Relaxed structures: Fm-3m Au(111) on Fd-3m C(100)

7 cells of Au(111) on 8 of C(100), with [1-21] along [011]; the film is strained by −0.1% and −1.1% in the plane and +0.8% along its normal. The learned potential PET-MAD placed the film on the substrate, for up to three pairs of terminations. DFT then relaxed up to 6 Å on each side of the interface, with the rest of the substrate held and the rest of the film rigid, and the same atoms of each slab alone.

The interface (Au35C128H16), relaxed in r2SCAN+rVV10:
179
Lattice="-5.0329 0 0 -2.5165 -10.0658 0 0 0 40.32" pbc="T T F"
H -5.279 -8.806 7.203
H -2.762 -8.806 7.203
H -5.279 -6.29 7.203
H -2.762 -6.29 7.203
H -5.279 -3.773 7.203
H -2.762 -3.773 7.203
H -5.279 -1.257 7.203
H -2.762 -1.257 7.203
H -6.395 -8.81 7.968
H -3.878 -8.81 7.968
H -6.395 -6.294 7.968
H -3.878 -6.294 7.968
H -3.878 -3.777 7.968
H -1.362 -3.777 7.968
H -3.878 -1.261 7.968
H -1.362 -1.261 7.968
C -4.884 -8.807 8.22
C -2.368 -8.807 8.22
C -4.884 -6.29 8.22
C -2.368 -6.29 8.22
C -4.884 -3.774 8.22
C -2.368 -3.774 8.22
C -4.884 -1.257 8.22
C -2.368 -1.257 8.22
C -5.038 -7.549 9.055
C -2.522 -7.549 9.055
C -5.038 -5.032 9.055
C -2.522 -5.032 9.055
C -5.038 -2.516 9.055
C -2.522 -2.516 9.055
C -2.522 0.001 9.055
C -0.005 0.001 9.055
C -6.293 -7.549 9.954
C -3.776 -7.549 9.954
C -3.776 -5.032 9.954
C -1.26 -5.032 9.954
C -3.776 -2.516 9.954
C -1.26 -2.516 9.954
C -3.776 0 9.954
C -1.26 0 9.954
C -6.291 -8.808 10.837
C -3.774 -8.808 10.837
C -6.291 -6.291 10.837
C -3.774 -6.291 10.837
C -3.774 -3.775 10.837
C -1.258 -3.775 10.837
C -3.774 -1.258 10.837
C -1.258 -1.258 10.837
C -5.033 -8.808 11.725
C -2.517 -8.808 11.725
C -5.033 -6.292 11.725
C -2.517 -6.292 11.725
C -5.033 -3.775 11.725
C -2.517 -3.775 11.725
C -5.033 -1.259 11.725
C -2.517 -1.259 11.725
C -5.033 -7.549 12.611
C -2.517 -7.549 12.611
C -5.033 -5.033 12.611
C -2.517 -5.033 12.611
C -5.033 -2.517 12.611
C -2.517 -2.517 12.611
C -2.517 0 12.611
C 0 0 12.611
C -6.291 -7.549 13.501
C -3.775 -7.549 13.501
C -3.775 -5.033 13.501
C -1.258 -5.033 13.501
C -3.775 -2.517 13.501
C -1.258 -2.517 13.501
C -3.775 0 13.501
C -1.258 0 13.501
C -6.291 -8.808 14.39
C -3.775 -8.808 14.39
C -6.291 -6.291 14.39
C -3.775 -6.291 14.39
C -3.775 -3.775 14.39
C -1.258 -3.775 14.39
C -3.775 -1.258 14.39
C -1.258 -1.258 14.39
C -5.033 -8.808 15.28
C -2.517 -8.808 15.28
C -5.033 -6.291 15.28
C -2.517 -6.291 15.28
C -5.033 -3.775 15.28
C -2.517 -3.775 15.28
C -5.033 -1.258 15.28
C -2.517 -1.258 15.28
C -5.033 -7.549 16.17
C -2.517 -7.549 16.17
C -5.033 -5.033 16.17
C -2.517 -5.033 16.17
C -5.033 -2.517 16.17
C -2.517 -2.517 16.17
C -2.517 0 16.17
C 0 0 16.17
C -6.291 -7.549 17.059
C -3.775 -7.549 17.059
C -3.775 -5.033 17.059
C -1.258 -5.033 17.059
C -3.775 -2.517 17.059
C -1.258 -2.517 17.059
C -3.775 0 17.059
C -1.258 0 17.059
C -3.789 -3.777 17.944
C -1.254 -3.777 17.948
C -3.791 -1.255 17.944
C -1.252 -1.256 17.948
C -6.289 -8.809 17.951
C -3.767 -8.807 17.951
C -6.284 -6.292 17.952
C -3.773 -6.29 17.951
C -5.025 -8.78 18.827
C -2.509 -6.319 18.826
C -2.528 -3.782 18.781
C -2.528 -1.251 18.777
C -2.508 -8.838 18.861
C -5.025 -6.257 18.862
C -5.036 -3.771 18.894
C -5.036 -1.263 18.896
C -5.037 -10.06 19.641
C -2.521 -5.04 19.643
C -2.543 -2.515 19.608
C -2.495 -7.632 19.742
C -5.013 -7.465 19.741
C -5.033 -5.019 19.832
C -5.046 -2.518 19.82
C -5.03 -0.011 19.83
C -1.343 -5.017 20.649
C -3.708 -2.517 20.641
C -1.374 -2.514 20.586
C -1.341 -0.015 20.645
C -6.204 -10.059 20.654
C -3.746 -7.561 20.658
C -6.262 -7.538 20.66
C -3.688 -5.041 20.656
C -5.797 -8.786 21.432
C -4.227 -8.828 21.426
C -3.28 -6.316 21.433
C -1.71 -6.271 21.43
C -3.304 -3.775 21.417
C -1.766 -3.737 21.391
C -3.305 -1.258 21.419
C -1.764 -1.291 21.394
Au -1.248 -2.537 23.313
Au -3.688 -9.47 23.447
Au -6.208 -8.46 23.52
Au -3.692 -6.652 23.516
Au -6.201 -5.633 23.453
Au -3.824 -3.901 23.499
Au -3.84 -1.148 23.498
Au -5.505 -4.005 25.791
Au -0.481 -1.113 25.786
Au -5.457 -9.787 25.932
Au -2.893 -8.282 25.907
Au -5.408 -6.906 25.898
Au -2.935 -5.4 25.938
Au -2.979 -2.559 25.911
Au -7.133 -9.764 28.281
Au -4.616 -8.326 28.281
Au -2.1 -6.888 28.281
Au -4.616 -5.45 28.281
Au -2.1 -4.013 28.281
Au -4.616 -2.575 28.281
Au -2.1 -1.137 28.281
Au -3.775 -9.767 30.674
Au -6.292 -8.329 30.674
Au -3.775 -6.891 30.674
Au -6.292 -5.453 30.674
Au -3.775 -4.015 30.674
Au -1.259 -2.577 30.674
Au -3.775 -1.139 30.674
Au -5.45 -9.762 33.127
Au -2.934 -8.325 33.127
Au -5.45 -6.886 33.127
Au -2.934 -5.449 33.127
Au -5.45 -4.011 33.127
Au -2.934 -2.573 33.127
Au -0.417 -1.135 33.127

The strained slab of Fm-3m Au(111) alone (Au35), relaxed in r2SCAN+rVV10:
35
Lattice="-5.0329 0 0 -2.5165 -10.0658 0 0 0 23.04" pbc="T T F"
Au -3.743 -9.728 6.746
Au -6.26 -8.29 6.746
Au -3.743 -6.852 6.746
Au -6.259 -5.414 6.746
Au -3.743 -3.976 6.746
Au -1.227 -2.538 6.746
Au -3.743 -1.1 6.746
Au -5.427 -9.718 9.158
Au -2.91 -8.28 9.158
Au -5.427 -6.842 9.158
Au -2.91 -5.404 9.158
Au -5.427 -3.966 9.158
Au -2.91 -2.528 9.158
Au -0.394 -1.09 9.158
Au -7.091 -9.701 11.524
Au -4.574 -8.263 11.524
Au -2.058 -6.825 11.524
Au -4.574 -5.387 11.524
Au -2.058 -3.949 11.524
Au -4.574 -2.511 11.524
Au -2.058 -1.073 11.524
Au -3.733 -9.703 13.917
Au -6.25 -8.265 13.917
Au -3.733 -6.827 13.917
Au -6.25 -5.389 13.917
Au -3.733 -3.951 13.917
Au -1.217 -2.513 13.917
Au -3.733 -1.075 13.917
Au -5.408 -9.699 16.369
Au -2.892 -8.261 16.369
Au -5.408 -6.823 16.369
Au -2.892 -5.385 16.369
Au -5.408 -3.947 16.369
Au -2.892 -2.509 16.369
Au -0.375 -1.071 16.369
